Relaxed structures from a DFT study of the gas-phase ligand exchange Nb(CH3O)5 + Al(CH3)3 → Nb(CH3O)4(CH3) + Al(CH3O)(CH3)2

They can include metastable forms and fragments. Learned potentials proposed many of the starting structures.

A free molecule (5 C, 15 H, 1 Nb and 4 O atoms, singlet), relaxed in ωB97X-D3(BJ):
25
pbc="F F F"
Nb -0.395 0.226 -0.07
C -0.299 -0.648 1.921
H 0.047 -1.693 1.834
H 0.45 -0.102 2.519
H -1.256 -0.64 2.464
C -3.47 -0.021 0.767
H -4.128 0.861 0.854
H -3.319 -0.446 1.776
H -3.974 -0.778 0.14
O -2.251 0.345 0.201
C 2.582 -0.795 0.462
H 3.523 -0.294 0.178
H 2.532 -0.841 1.565
H 2.609 -1.83 0.075
O 1.488 -0.098 -0.055
C 0.981 2.917 -0.509
H 1.011 3.776 0.182
H 0.872 3.303 -1.537
H 1.93 2.36 -0.433
O -0.112 2.092 -0.179
C 0.272 -1.556 -2.464
H 0.137 -2.651 -2.491
H 1.326 -1.332 -2.225
H 0.042 -1.156 -3.466
O -0.597 -0.999 -1.508

The products' complex (1 Al, 8 C, 24 H, 1 Nb and 5 O atoms, singlet), relaxed in ωB97X-D3(BJ):
39
pbc="F F F"
Nb -1.142 -0.355 -0.234
C -0.193 -2.635 1.68
H 0.875 -2.424 1.499
H -0.353 -2.742 2.766
H -0.457 -3.589 1.191
O -0.989 -1.6 1.178
C -0.792 1.374 2.324
H -0.757 0.465 2.946
H -0.233 2.177 2.831
H -1.842 1.689 2.217
O -0.232 1.131 1.041
C 1.899 -1.163 -1.237
H 2.921 -0.749 -1.191
H 1.942 -2.229 -0.957
H 1.544 -1.094 -2.276
O 1.045 -0.455 -0.364
C -0.228 1.171 -2.835
H -0.247 0.374 -3.6
H -0.631 2.094 -3.284
H 0.819 1.353 -2.539
O -0.995 0.799 -1.729
C -3.927 0.895 -0.544
H -3.513 1.439 -1.41
H -4.805 0.311 -0.864
H -4.246 1.619 0.223
O -2.959 0.026 -0.005
Al 1.564 0.855 0.787
C 2.384 0.151 2.427
H 1.743 -0.575 2.955
H 3.338 -0.363 2.208
H 2.626 0.955 3.145
C -1.098 -2.054 -1.601
H -0.459 -2.879 -1.251
H -2.138 -2.427 -1.623
H -0.811 -1.792 -2.632
C 2.444 2.328 -0.163
H 2.808 3.104 0.533
H 1.768 2.827 -0.878
H 3.326 1.987 -0.734

An intermediate (1 Al, 8 C, 24 H, 1 Nb and 5 O atoms, singlet), relaxed in ωB97X-D3(BJ):
39
pbc="F F F"
Nb 0.472 0.46 0.943
C -2.071 1.965 -0.166
H -2.445 2.964 0.117
H -1.707 1.995 -1.207
H -2.909 1.25 -0.111
O -1.04 1.585 0.701
C 1.72 0.656 -1.913
H 2.53 0.013 -1.533
H 2.022 1.709 -1.809
H 1.558 0.434 -2.98
O 0.517 0.432 -1.189
C 1.723 3.23 0.811
H 0.689 3.587 0.667
H 2.338 3.547 -0.048
H 2.137 3.686 1.725
O 1.755 1.827 0.929
C 1.857 -2.361 1.248
H 1.792 -2.523 2.338
H 1.103 -2.987 0.745
H 2.856 -2.672 0.899
O 1.654 -1.005 0.961
C -1.012 0.664 3.633
H -1.6 -0.229 3.911
H -1.678 1.391 3.136
H -0.605 1.113 4.554
O 0.04 0.301 2.778
Al -0.482 -1.08 -1.479
C -1.261 -1.331 0.419
H -2.264 -0.881 0.441
H -1.402 -2.392 0.132
H -0.933 -1.436 1.466
C -2.014 -0.759 -2.669
H -1.676 -0.404 -3.66
H -2.749 -0.027 -2.297
H -2.561 -1.702 -2.851
C 0.73 -2.525 -2.055
H 0.309 -3.525 -1.844
H 0.877 -2.481 -3.149
H 1.731 -2.492 -1.595

An intermediate (1 Al, 8 C, 24 H, 1 Nb and 5 O atoms, singlet), relaxed in ωB97X-D3(BJ):
39
pbc="F F F"
Nb -0.915 -0.56 0.169
C -0.657 -3.278 1.402
H 0.44 -3.236 1.513
H -1.085 -3.829 2.255
H -0.89 -3.815 0.467
O -1.199 -1.975 1.372
C -1.413 2.281 1.514
H -2.002 2.755 0.709
H -1.92 2.469 2.475
H -0.418 2.755 1.541
O -1.297 0.902 1.308
C -3.778 0.398 -0.449
H -3.814 1.232 -1.173
H -4.675 -0.227 -0.599
H -3.804 0.813 0.573
O -2.625 -0.374 -0.653
C 1.368 -0.407 2.304
H 1.006 0.554 2.702
H 0.869 -1.22 2.853
H 2.455 -0.475 2.462
O 1.076 -0.524 0.92
C -0.303 -1.646 -2.692
H 0.474 -0.976 -3.095
H -0.081 -2.675 -3.017
H -1.288 -1.346 -3.093
O -0.323 -1.59 -1.292
Al 1.798 0.603 -0.335
C 2.578 2.171 0.564
H 1.904 2.642 1.301
H 2.84 2.953 -0.172
H 3.512 1.919 1.096
C 2.936 -0.41 -1.573
H 3.098 0.114 -2.532
H 2.523 -1.405 -1.805
H 3.937 -0.573 -1.134
C 0.056 1.289 -1.245
H -0.01 2.316 -0.857
H -0.967 1.033 -1.574
H 0.594 1.338 -2.21
